Relaxed structures: F-43m ZnSe(110) on Fm-3m HfO2(110)

3 cells of ZnSe(110) on 4 of HfO2(110), with [1-1-2] along [1-10]; the film is strained by +3.1% and +3.1% in the plane and −1.8% along its normal. The learned potential PET-MAD placed the film on the substrate, for up to three pairs of terminations. DFT then relaxed up to 6 Å on each side of the interface, with the rest of the substrate held and the rest of the film rigid, and the same atoms of each slab alone.

The strained slab of F-43m ZnSe(110) alone (30 Se and 30 Zn atoms), relaxed in r2SCAN+rVV10:
60
Lattice="7.1247 0 0 0 10.0759 0 0 0 32" pbc="T T F"
Se 1.971 2.167 7.088
Se 4.347 5.526 7.085
Se 6.721 8.885 7.086
Zn 7.014 1.118 7.688
Zn 2.266 4.477 7.689
Zn 4.64 7.837 7.688
Zn 3.112 1.365 9.087
Zn 5.487 4.726 9.087
Zn 0.736 8.083 9.087
Se 5.451 2.229 9.152
Se 0.703 5.586 9.153
Se 3.076 8.944 9.152
Zn 6.68 1.363 11.127
Se 1.902 2.22 11.094
Zn 1.931 4.721 11.127
Se 4.277 5.579 11.095
Zn 4.305 8.08 11.127
Se 6.651 8.937 11.095
Zn 3.107 1.368 13.063
Se 5.449 2.23 13.062
Zn 5.481 4.727 13.063
Se 0.699 5.589 13.062
Zn 0.732 8.085 13.063
Se 3.074 8.947 13.062
Zn 6.669 1.368 15.022
Se 1.887 2.23 15.021
Zn 1.919 4.727 15.022
Se 4.261 5.589 15.021
Zn 4.294 8.085 15.022
Se 6.636 8.947 15.021
Zn 3.107 1.368 16.98
Se 5.449 2.23 16.98
Zn 5.481 4.727 16.98
Se 0.699 5.589 16.98
Zn 0.732 8.085 16.98
Se 3.074 8.947 16.98
Zn 6.669 1.368 18.939
Se 1.887 2.23 18.938
Zn 1.919 4.727 18.939
Se 4.261 5.589 18.938
Zn 4.294 8.085 18.939
Se 6.636 8.947 18.938
Zn 3.116 1.364 20.874
Se 5.462 2.222 20.907
Zn 5.491 4.723 20.874
Se 0.712 5.581 20.907
Zn 0.741 8.082 20.874
Se 3.087 8.939 20.907
Zn 6.673 1.367 22.914
Se 1.888 2.229 22.851
Zn 1.923 4.726 22.914
Se 4.263 5.587 22.851
Zn 4.298 8.084 22.914
Se 6.638 8.946 22.851
Zn 3.451 1.12 24.314
Zn 5.826 4.479 24.314
Zn 1.077 7.837 24.314
Se 5.534 2.168 24.915
Se 0.784 5.526 24.915
Se 3.159 8.885 24.915
